Relaxed structures: HfGe2 on AlAs(110)

The contact is strained to fit the semiconductor's face, in one or more orientations, and the learned potential PET-MAD chose the terminations. DFT then relaxed each cell, with the semiconductor's middle held.

A periodic cell with two interfaces (Al56As58Ge50Hf30), relaxed in r2SCAN:
194
Lattice="8.0275 5.6763 0 -8.0275 5.6763 0 4.543 -0.9604 44.3807" pbc="T T T"
Al -2.007 2.838 0
Al 2.007 2.838 0
As -4.014 4.257 0
As 0 4.257 0
As 4.014 4.257 0
Al -2.007 8.514 0
Al 2.007 8.514 0
As 0 9.934 0
As 2.007 1.419 2.007
Al -4.014 5.676 2.007
Al 0 5.676 2.007
Al 4.014 5.676 2.007
Al 8.028 5.676 2.007
As -2.007 7.095 2.007
As 2.007 7.095 2.007
As 6.021 7.095 2.007
Al -2.007 2.838 4.014
Al 2.007 2.838 4.014
As -4.014 4.257 4.014
As 0 4.257 4.014
As 4.014 4.257 4.014
Al -2.007 8.514 4.014
Al 2.007 8.514 4.014
As 0 9.934 4.014
As 2.007 1.419 6.021
Al -4.014 5.676 6.021
Al 0 5.676 6.021
Al 4.014 5.676 6.021
Al 8.028 5.676 6.021
As -2.007 7.095 6.021
As 2.007 7.095 6.021
As 6.021 7.095 6.021
Al -2.007 2.839 8.035
Al 2.002 2.84 8.033
As -4.016 4.25 8.004
As -0.004 4.263 8.041
As 4.019 4.255 8.029
Al -2.002 8.505 8.043
Al 2.01 8.504 8.029
As 0.006 9.922 8.005
As 2.008 1.429 10.041
Al -4.017 5.686 9.989
Al 4.03 5.676 10.035
Al 8.023 5.671 9.994
As 1.999 7.077 10.039
Al 0.003 5.651 10.082
As -2.008 7.084 10.057
As 6.038 7.106 10.061
As -4.008 4.24 11.933
Al -1.97 2.911 12.036
Al 1.986 8.582 11.974
As -0.091 9.918 11.977
Al 2.047 2.808 12.095
As 0.079 4.282 12.137
As 4.038 4.303 12.092
Al -2.046 8.419 12.131
Al 7.886 5.819 13.869
Al 4.05 6.087 13.88
As 2.024 1.228 14.011
Al -4.027 5.314 14.141
Al 0.066 5.683 14.224
As -2.053 6.905 14.15
As 2.001 7.461 14.168
As 6.047 7.51 14.286
Ge 4.014 3.999 15.277
As 7.659 4.12 15.625
Hf 2.279 9.654 16.304
Hf 2.25 2.307 16.439
Hf -2.46 3.993 16.399
Ge 0.218 4.23 16.41
Hf 2.284 5.95 16.386
Hf 5.724 5.872 16.581
Hf -2.31 8.024 16.606
Ge 8.436 6.021 17.251
Ge 0.368 7.726 17.287
Ge -4.228 5.995 17.436
Ge 3.821 7.826 17.532
Ge 3.702 4.128 17.776
Ge -1.894 5.91 18.353
Ge 6.189 7.897 18.379
Ge 6.067 4.1 18.617
Ge 1.186 5.907 18.936
Ge 1.222 9.736 18.869
Ge 1.202 2.234 18.988
Hf -4.098 4.086 19.606
Hf 3.933 2.151 19.676
Hf 3.919 6.019 19.696
Hf -0.646 4.077 19.989
Hf 7.379 5.974 19.975
Hf -0.658 7.847 19.96
Ge 2.041 0.302 20.594
Ge 2.034 7.857 20.618
Ge 2.057 4.073 20.675
Ge -2.702 5.95 21.026
Ge 5.334 7.887 21.022
Ge 5.28 4.08 21.097
Ge -0.36 2.187 21.943
Ge 7.665 4.077 21.928
Ge -0.361 5.966 21.941
Ge 2.88 2.151 22.336
Ge 2.871 5.999 22.344
Ge 2.871 9.758 22.312
Hf 5.561 2.169 23.059
Hf -2.466 4.084 23.054
Hf 5.559 5.979 23.064
Hf 1.011 4.066 23.334
Hf 9.042 5.97 23.328
Hf 1.006 7.875 23.337
Ge 3.692 7.905 24.04
Ge 3.697 4.055 24.06
Ge -4.327 5.95 24.079
Ge 6.933 4.082 24.441
Ge -1.1 2.182 24.457
Ge -1.095 5.964 24.465
Ge 1.292 5.976 25.297
Ge 1.242 2.162 25.363
Ge 1.239 9.783 25.372
Ge 4.508 5.96 25.721
Ge 4.528 2.195 25.787
Ge -3.49 4.071 25.776
Hf -0.8 4.056 26.435
Hf 7.218 5.973 26.409
Hf -0.814 7.865 26.412
Hf 2.639 4.041 26.72
Hf 2.652 7.913 26.691
Hf 2.639 0.303 26.789
Ge 5.361 4.123 27.398
Ge -2.683 5.95 27.526
Ge 5.38 7.796 27.462
Ge 0.496 5.992 27.771
Ge 0.428 2.127 28.043
Ge 8.406 4.107 28.007
Ge 2.857 6.023 28.615
Ge 2.743 9.718 28.858
Ge 2.763 2.21 28.952
Ge 6.15 2.231 29.134
Ge -1.83 3.946 29.11
Hf 0.844 4.245 29.786
Hf 0.838 7.765 29.803
Hf 4.311 4.203 29.946
Hf 9.025 5.885 29.986
Ge 6.347 6.12 29.979
Hf 4.277 7.841 30.006
Hf -3.737 5.865 30.087
As -1.095 6.013 30.766
Ge 2.549 5.89 31.114
As 8.538 3.727 32.099
Al 2.56 1.525 32.244
As 0.586 3.116 32.237
Al 6.491 7.578 32.165
As 4.557 9.353 32.223
As 4.537 3.115 32.372
Al 6.702 2.032 32.52
Al 2.508 7.98 32.508
Al 0.572 4.627 34.261
Al 4.508 4.698 34.29
As 2.515 6.19 34.292
As 6.477 6.173 34.25
Al -3.456 4.791 34.419
Al 8.526 4.801 34.351
As -1.379 6.129 34.408
As 2.539 0.45 34.451
As 0.53 3.296 36.339
As 4.545 3.318 36.343
As 8.546 3.316 36.326
Al 6.55 7.53 36.318
Al 2.54 1.903 36.387
Al 6.559 1.888 36.382
Al 2.525 7.558 36.354
As 4.556 8.959 36.354
As 2.536 0.459 38.36
Al -3.485 4.716 38.36
Al 0.529 4.716 38.36
Al 4.543 4.716 38.36
Al 8.557 4.716 38.36
As -1.478 6.135 38.36
As 2.536 6.135 38.36
As 6.55 6.135 38.36
Al 2.536 1.878 40.367
Al 6.55 1.878 40.367
As 0.529 3.297 40.367
As 4.543 3.297 40.367
As 8.557 3.297 40.367
Al 2.536 7.554 40.367
Al 6.55 7.554 40.367
As 4.543 8.973 40.367
As 2.536 0.459 42.374
Al -3.485 4.716 42.374
Al 0.529 4.716 42.374
Al 4.543 4.716 42.374
Al 8.557 4.716 42.374
As -1.478 6.135 42.374
As 2.536 6.135 42.374
As 6.55 6.135 42.374

A periodic cell with two interfaces (Al52As52Ge60Hf36), relaxed in r2SCAN:
200
Lattice="8.0275 0 0 0 11.3526 0 -0.0135 -2.0173 46.2348" pbc="T T T"
Al 2.007 2.838 0
Al 6.021 2.838 0
As 0 4.257 0
As 4.014 4.257 0
Al 2.007 8.514 0
Al 6.021 8.514 0
As 0 9.934 0
As 4.014 9.934 0
Al 0 0 2.007
Al 4.014 0 2.007
As 2.007 1.419 2.007
As 6.021 1.419 2.007
Al 0 5.676 2.007
Al 4.014 5.676 2.007
As 2.007 7.095 2.007
As 6.021 7.095 2.007
Al 2.007 2.838 4.014
Al 6.021 2.838 4.014
As 0 4.257 4.014
As 4.014 4.257 4.014
Al 2.007 8.514 4.014
Al 6.021 8.514 4.014
As 0 9.934 4.014
As 4.014 9.934 4.014
Al 0 0 6.021
Al 4.014 0 6.021
As 2.007 1.419 6.021
As 6.021 1.419 6.021
Al 0 5.676 6.021
Al 4.014 5.676 6.021
As 2.007 7.095 6.021
As 6.021 7.095 6.021
Al 2.004 2.885 8
Al 6.018 2.885 8
As -0.003 9.829 7.98
As 4.011 9.829 7.98
As -0.003 4.313 8.067
As 4.011 4.313 8.067
Al 2.004 8.427 8.073
Al 6.018 8.427 8.073
Al 4.008 -0.029 9.879
Al 8.022 -0.029 9.879
As 2.002 1.339 9.876
As 6.015 1.339 9.876
Al 4.009 5.639 10.174
Al 8.022 5.639 10.174
As 2.002 7.119 10.196
As 6.016 7.119 10.196
Al 2 2.482 12.037
Al 6.014 2.482 12.037
As 4.007 3.986 12.05
As 8.021 3.986 12.05
Al 1.999 8.751 12.097
Al 6.012 8.751 12.097
As 4.005 10.35 12.16
As 8.019 10.35 12.16
Ge 1.998 6.882 14.055
Ge 6.011 6.882 14.055
Hf 4.004 1.089 14.223
Hf 8.018 1.089 14.223
Hf 4.005 8.716 14.402
Hf 8.018 8.716 14.402
Hf 4.005 5.035 14.535
Hf 8.018 5.035 14.535
Ge 1.998 3.015 14.826
Ge 6.012 3.015 14.826
Ge 1.998 10.622 14.859
Ge 6.011 10.622 14.859
Ge 1.997 8.52 16.463
Ge 6.011 8.52 16.463
Ge 1.997 1.127 16.639
Ge 6.01 1.127 16.639
Ge 1.997 4.963 16.578
Ge 6.011 4.963 16.578
Hf 4.004 2.984 17.328
Hf 8.017 2.984 17.328
Hf 4.004 10.55 17.258
Hf 8.017 10.55 17.258
Hf 4.004 6.757 17.361
Hf 8.017 6.757 17.361
Ge 1.996 -0.829 19.397
Ge 6.01 -0.829 19.397
Ge 4.003 1.071 19.407
Ge 8.017 1.071 19.407
Ge 1.996 2.976 19.442
Ge 6.01 2.976 19.442
Ge 1.996 6.74 19.449
Ge 6.01 6.74 19.449
Ge 4.003 8.659 19.41
Ge 8.017 8.659 19.41
Ge 4.003 4.847 19.46
Ge 8.017 4.847 19.46
Hf 1.996 1.057 21.563
Hf 6.01 1.057 21.563
Hf 1.996 4.85 21.599
Hf 6.01 4.85 21.599
Hf 1.996 8.647 21.568
Hf 6.01 8.647 21.568
Ge 4.003 -0.831 22.205
Ge 8.017 -0.831 22.205
Ge 4.003 2.945 22.203
Ge 8.017 2.945 22.203
Ge 4.003 6.751 22.207
Ge 8.017 6.751 22.207
Ge 4.003 1.047 24.009
Ge 8.016 1.047 24.009
Ge 4.002 4.848 24.003
Ge 8.016 4.848 24.003
Ge 4.002 8.633 24.018
Ge 8.016 8.633 24.018
Hf 1.996 2.94 24.615
Hf 6.009 2.94 24.615
Hf 1.995 6.751 24.647
Hf 6.009 6.751 24.647
Hf 1.996 -0.842 24.657
Hf 6.009 -0.842 24.657
Ge 4.002 -0.843 26.814
Ge 8.016 -0.843 26.814
Ge 1.995 1.063 26.777
Ge 6.009 1.063 26.777
Ge 4.002 2.926 26.756
Ge 8.016 2.926 26.756
Ge 1.995 4.828 26.763
Ge 6.009 4.828 26.763
Ge 4.002 6.747 26.806
Ge 8.016 6.747 26.806
Ge 1.996 8.614 26.823
Ge 6.009 8.614 26.823
Hf 4.002 1.064 28.89
Hf 8.016 1.064 28.89
Hf 4.002 4.835 28.854
Hf 8.016 4.835 28.854
Hf 4.002 8.627 28.964
Hf 8.016 8.627 28.964
Ge 1.996 -0.801 29.58
Ge 6.009 -0.801 29.58
Ge 1.995 3.043 29.644
Ge 6.009 3.043 29.644
Ge 1.996 6.592 29.756
Ge 6.009 6.592 29.756
Ge 1.995 1.082 31.39
Ge 6.009 1.082 31.39
Ge 1.995 8.691 31.364
Ge 6.009 8.691 31.364
Hf 4.002 3.09 31.69
Hf 8.016 3.09 31.69
Hf 4.002 6.773 31.819
Hf 8.016 6.773 31.819
Hf 4.002 -0.838 32.029
Hf 8.016 -0.838 32.029
Ge 1.995 4.936 32.164
Ge 6.009 4.936 32.164
Al 1.995 6.779 34.132
Al 6.009 6.779 34.132
As 4.002 8.38 34.071
As 8.016 8.38 34.071
Al 1.995 0.478 34.195
Al 6.009 0.478 34.195
As 4.002 1.986 34.16
As 8.015 1.986 34.16
Al 4.001 3.636 36.049
Al 8.015 3.636 36.049
As 1.994 5.121 36.023
As 6.008 5.121 36.023
As 1.994 -0.658 36.359
As 6.008 -0.658 36.359
Al 4.001 9.326 36.359
Al 8.015 9.326 36.359
Al 1.994 0.879 38.238
Al 6.008 0.879 38.238
As 4.001 2.308 38.161
As 8.015 2.308 38.161
Al 1.994 6.413 38.159
Al 6.008 6.413 38.159
As 4.001 7.818 38.25
As 8.015 7.818 38.25
As 1.993 -0.598 40.214
As 6.007 -0.598 40.214
Al 4 3.659 40.214
Al 8.014 3.659 40.214
As 1.993 5.078 40.214
As 6.007 5.078 40.214
Al 4 9.335 40.214
Al 8.014 9.335 40.214
Al 1.993 0.821 42.221
Al 6.007 0.821 42.221
As 4 2.24 42.221
As 8.014 2.24 42.221
Al 1.993 6.497 42.221
Al 6.007 6.497 42.221
As 4 7.916 42.221
As 8.014 7.916 42.221
As 1.993 -0.598 44.228
As 6.007 -0.598 44.228
Al -0.014 3.659 44.228
Al 4 3.659 44.228
As 1.993 5.078 44.228
As 6.007 5.078 44.228
Al -0.014 9.335 44.228
Al 4 9.335 44.228

A periodic cell with two interfaces (Al45As50Ge38Hf24), relaxed in r2SCAN:
157
Lattice="8.0275 0 0 0 11.3526 0 -1.8537 -2.7156 36.7012" pbc="T T T"
Al 2.007 2.838 0
Al 6.021 2.838 0
As 0 4.257 0
As 4.014 4.257 0
Al 2.007 8.514 0
Al 6.021 8.514 0
As 0 9.934 0
As 4.014 9.934 0
Al 0 0 2.007
Al 4.014 0 2.007
As 2.007 1.419 2.007
As 6.021 1.419 2.007
Al 0 5.676 2.007
Al 4.014 5.676 2.007
As 2.007 7.095 2.007
As 6.021 7.095 2.007
Al 2.007 2.838 4.014
Al 6.021 2.838 4.014
As 0 4.257 4.014
As 4.014 4.257 4.014
Al 2.007 8.514 4.014
Al 6.021 8.514 4.014
As 0 9.934 4.014
As 4.014 9.934 4.014
Al 0 0 6.021
Al 4.014 0 6.021
As 2.007 1.419 6.021
As 6.021 1.419 6.021
Al 0 5.676 6.021
Al 4.014 5.676 6.021
As 2.007 7.095 6.021
As 6.021 7.095 6.021
Al 1.982 2.978 7.865
As 4.041 4.227 7.905
As 4.041 9.862 7.987
Al 6.012 2.809 8.071
As -0.048 4.301 8.068
Al 6.063 8.472 8.1
As 0.026 9.916 8.098
Al 2.025 8.431 8.157
As 2.021 1.443 9.677
Al 4.013 5.713 9.791
Al 3.994 -0.001 9.903
Al -0.057 0.174 9.979
Al 0.084 5.75 10.076
As 5.932 1.531 10.184
As 5.994 7.085 10.197
As 2.117 7.125 10.271
As 4.279 4.313 11.737
Al 2.405 2.47 11.781
As 3.631 10.149 11.974
Ge 0.145 4.213 12.297
Ge 0.075 0.375 12.539
As 0.039 8.275 12.475
Hf 5.958 2.465 12.918
Hf 6.065 6.11 12.855
Hf 5.986 9.974 13.15
Hf 2.614 8.201 13.62
Hf 2.662 0.51 13.894
Hf 2.707 4.186 13.905
Ge 0.571 6.141 14.051
Ge 0.473 2.376 14.229
Ge 0.567 9.981 14.31
Ge 5.693 8.02 14.907
Ge 5.692 0.54 14.951
Ge 5.715 4.304 14.952
Ge 3.913 6.206 15.264
Ge 3.972 2.404 15.416
Ge 3.929 9.941 15.412
Ge 1.027 8.037 16.046
Ge 0.987 0.534 16.134
Ge 0.955 4.313 16.068
Hf 6.852 2.41 16.613
Hf 6.886 6.169 16.579
Hf 6.872 9.956 16.584
Hf 3.632 0.495 17.388
Hf 3.593 4.32 17.354
Hf 3.619 8.055 17.354
Ge 1.466 2.425 17.88
Ge 1.454 6.164 17.859
Ge 1.446 9.944 17.857
Ge 6.546 0.503 18.582
Ge 6.575 4.298 18.598
Ge 6.583 8.061 18.565
Ge 4.822 2.413 18.998
Ge 4.844 6.187 18.999
Ge 4.835 9.942 19.004
Ge 1.926 0.515 19.67
Ge 1.943 8.052 19.684
Ge 1.952 4.304 19.75
Hf -0.213 -1.395 20.184
Hf -0.206 2.417 20.187
Hf -0.2 6.176 20.216
Hf 4.529 0.482 20.987
Hf 4.54 4.309 21.011
Hf 4.549 8.065 21.022
Ge 2.386 -1.431 21.443
Ge 2.4 2.335 21.54
Ge 2.411 6.242 21.611
Ge -0.517 0.529 22.12
Ge -0.435 4.289 22.219
Ge -0.474 8.048 22.17
Ge 5.778 2.409 22.526
Ge 5.752 -1.392 22.665
Ge 5.826 6.157 22.672
Ge 2.821 0.361 23.338
Ge 2.83 4.265 23.327
Ge 2.852 8.235 23.388
Hf 0.597 -1.334 23.726
Hf 0.692 2.361 23.784
Hf 0.703 6.15 23.883
Hf 5.491 0.605 24.499
Hf 5.42 4.153 24.538
Hf 5.463 8.064 24.546
As 3.345 2.194 24.966
As 3.437 6.245 25.271
As 0.07 8.195 25.626
As -0.042 0.449 25.693
As 0.084 4.495 26.238
As 4.461 -1.251 26.418
Al 2.547 8.355 26.381
Al 6.635 2.432 26.472
Al 2.049 3.012 26.875
As 4.104 4.447 26.915
Al -1.351 9.234 27.359
Al -0.082 -0.076 28.503
Al 4.155 0.101 28.606
Al 0.18 5.778 28.587
As 2.17 7.29 28.624
As 2.016 1.396 28.692
As 6.114 1.581 28.697
As 6.228 7.217 28.705
Al 4.188 5.937 28.816
As 0.153 -1.297 30.681
As 4.167 -1.297 30.681
Al 2.16 2.961 30.681
Al 6.174 2.961 30.681
As 0.153 4.38 30.681
As 4.167 4.38 30.681
Al 2.16 8.637 30.681
Al 6.174 8.637 30.681
Al 0.153 0.123 32.687
Al 4.167 0.123 32.687
As 2.16 1.542 32.687
As 6.174 1.542 32.687
Al 0.153 5.799 32.687
Al 4.167 5.799 32.687
As 2.16 7.218 32.687
As 6.174 7.218 32.687
As 0.153 -1.297 34.694
As 4.167 -1.297 34.694
Al 2.16 2.961 34.694
Al 6.174 2.961 34.694
As 0.153 4.38 34.694
As 4.167 4.38 34.694
Al 2.16 8.637 34.694
Al 6.174 8.637 34.694

A periodic cell with two interfaces (Al55As57Ge60Hf36), relaxed in r2SCAN:
208
Lattice="0 5.6763 0 -16.0551 0 0 -7.5022 -1.3624 48.0566" pbc="T T T"
Al -14.048 2.838 0
Al -10.034 2.838 0
Al -6.021 2.838 0
Al -2.007 2.838 0
As -12.041 4.257 0
As -8.027 4.257 0
As -4.014 4.257 0
As 0 4.257 0
Al -16.055 0 2.007
Al -12.041 0 2.007
Al -8.027 0 2.007
Al -4.014 0 2.007
As -14.048 1.419 2.007
As -10.034 1.419 2.007
As -6.021 1.419 2.007
As -2.007 1.419 2.007
Al -14.048 2.838 4.014
Al -10.034 2.838 4.014
Al -6.021 2.838 4.014
Al -2.007 2.838 4.014
As -16.055 4.257 4.014
As -12.041 4.257 4.014
As -8.028 4.257 4.014
As -4.014 4.257 4.014
Al -16.055 0 6.021
Al -12.041 0 6.021
Al -8.027 0 6.021
Al -4.014 0 6.021
As -14.048 1.419 6.021
As -10.034 1.419 6.021
As -6.021 1.419 6.021
As -2.007 1.419 6.021
Al -14.049 2.842 8.031
Al -10.037 2.851 8.02
Al -6.06 2.873 7.983
As -4.01 4.183 7.961
As -12.045 4.262 8.015
Al -1.991 2.807 8.056
As -16.069 4.252 8.055
As -8.042 4.292 8.052
Al -4.116 -0.065 9.893
Al -12.044 0.026 10.002
As -2.055 1.275 10.019
As -14.06 1.42 10.019
As -10.033 1.433 10.011
As -6.03 1.446 9.953
Al -16.015 -0.046 10.099
Al -8.034 0.013 10.095
As -12.057 4.084 11.875
Al -5.19 2.248 12.082
Al -9.863 2.697 12.126
As -2.637 2.276 12.223
Al -14.155 2.643 12.174
As -8.24 4.548 12.217
As -4.432 4.64 12.15
As -15.7 4.591 12.252
Ge -11.759 0.339 13.73
Ge -6.448 1.005 14.061
Hf -3.765 0.588 14.192
Hf -17.092 3.349 14.209
Hf -6.44 3.817 14.169
Hf -14.442 0.392 14.264
Hf -9.137 0.522 14.34
Hf -11.784 3.214 14.378
Ge -17.138 0.511 14.542
Ge -14.423 3.207 14.883
Ge -3.757 3.436 14.866
Ge -9.136 3.336 15.002
Ge -10.581 1.741 16.418
Ge -5.239 1.849 16.351
Ge -12.995 4.888 16.381
Ge -7.675 4.909 16.417
Ge -18.441 4.802 16.544
Ge -15.852 1.898 16.569
Hf -18.534 1.936 17.149
Hf -5.067 4.715 17.224
Hf -15.761 4.758 17.172
Hf -13.186 1.982 17.268
Hf -7.825 1.964 17.262
Hf -10.406 4.69 17.278
Ge -17.143 0.501 19.299
Ge -14.465 0.492 19.325
Ge -11.796 0.498 19.348
Ge -6.453 0.511 19.339
Ge -3.778 0.516 19.305
Ge -17.153 3.345 19.291
Ge -6.457 3.35 19.34
Ge -3.785 3.329 19.305
Ge -14.477 3.363 19.34
Ge -9.123 0.504 19.355
Ge -9.122 3.332 19.361
Ge -11.802 3.352 19.355
Hf -15.822 1.927 21.443
Hf -18.503 4.759 21.428
Hf -10.465 1.915 21.486
Hf -5.108 1.921 21.463
Hf -13.15 4.764 21.477
Hf -7.788 4.758 21.488
Ge -18.491 1.924 22.069
Ge -13.146 1.919 22.084
Ge -7.788 1.917 22.081
Ge -15.829 4.762 22.071
Ge -10.47 4.763 22.082
Ge -5.111 4.756 22.067
Ge -14.478 0.504 23.89
Ge -9.136 0.502 23.897
Ge -3.776 0.503 23.872
Ge -17.148 3.342 23.88
Ge -11.798 3.338 23.893
Ge -6.453 3.345 23.889
Hf -17.154 0.501 24.473
Hf -11.812 0.497 24.532
Hf -6.454 0.505 24.492
Hf -19.826 3.341 24.474
Hf -14.476 3.344 24.476
Hf -9.128 3.343 24.514
Ge -18.497 1.942 26.604
Ge -15.813 1.943 26.617
Ge -13.148 1.946 26.644
Ge -7.785 1.906 26.647
Ge -5.104 1.915 26.609
Ge -13.145 4.737 26.645
Ge -18.494 4.775 26.602
Ge -15.816 4.771 26.619
Ge -7.783 4.777 26.633
Ge -5.111 4.769 26.625
Ge -10.452 1.904 26.656
Ge -10.466 4.733 26.672
Hf -19.766 0.475 28.703
Hf -14.441 0.481 28.709
Hf -17.206 3.432 28.692
Hf -6.499 3.362 28.701
Hf -9.068 0.456 28.788
Hf -11.848 3.338 28.786
Ge -11.745 0.543 29.445
Ge -9.159 3.237 29.44
Ge -17.048 0.697 29.509
Ge -6.296 0.658 29.626
Ge -19.96 3.17 29.593
Ge -14.677 3.265 29.726
Ge -18.434 4.766 30.973
Ge -7.682 4.631 31.053
Ge -13.06 4.76 31.085
Hf -10.358 -0.822 31.535
Hf -13.125 1.811 31.606
Hf -18.396 1.91 31.628
Ge -10.443 2.047 31.642
Hf -5.044 4.728 31.595
Hf -15.708 -0.247 31.712
Hf -7.76 1.763 31.811
Ge -21.062 1.887 32.089
Ge -15.709 2.599 32.162
Al -7.6 3.943 33.839
Al -19.338 4.07 33.844
As -9.276 0.141 33.892
As -17.602 0.212 33.9
As -13.612 0.258 33.96
Al -11.655 4.382 33.953
As -5.61 -0.118 34.05
Al -15.57 4.346 34.226
As -11.509 2.92 35.95
Al -21.573 1.415 36
Al -9.517 1.436 35.969
Al -17.565 1.47 36.011
Al -13.558 1.546 36.031
As -7.514 2.825 36.045
As -19.58 2.865 35.996
As -15.582 2.918 36.143
As -21.561 0.028 38.021
As -9.526 0.044 37.999
As -17.57 0.062 38.026
As -13.519 0.08 38.015
Al -19.563 4.287 38.01
Al -11.521 4.307 37.997
Al -7.517 4.289 38.01
Al -15.546 4.375 38.101
Al -21.561 1.466 40.022
Al -17.557 1.481 40.033
Al -13.513 1.482 40.035
Al -9.513 1.464 40.014
As -19.557 2.893 40.031
As -15.533 2.887 40.046
As -11.514 2.9 40.017
As -7.511 2.889 40.031
As -21.55 0.057 42.036
As -17.537 0.057 42.036
As -13.523 0.057 42.036
As -9.509 0.057 42.036
Al -19.543 4.314 42.036
Al -15.53 4.314 42.036
Al -11.516 4.314 42.036
Al -7.502 4.314 42.036
Al -21.55 1.476 44.043
Al -17.537 1.476 44.043
Al -13.523 1.476 44.043
Al -9.509 1.476 44.043
As -19.543 2.895 44.043
As -15.53 2.895 44.043
As -11.516 2.895 44.043
As -7.502 2.895 44.043
As -21.55 0.057 46.05
As -17.537 0.057 46.05
As -13.523 0.057 46.05
As -9.509 0.057 46.05
Al -19.543 4.314 46.05
Al -15.53 4.314 46.05
Al -11.516 4.314 46.05
Al -7.502 4.314 46.05
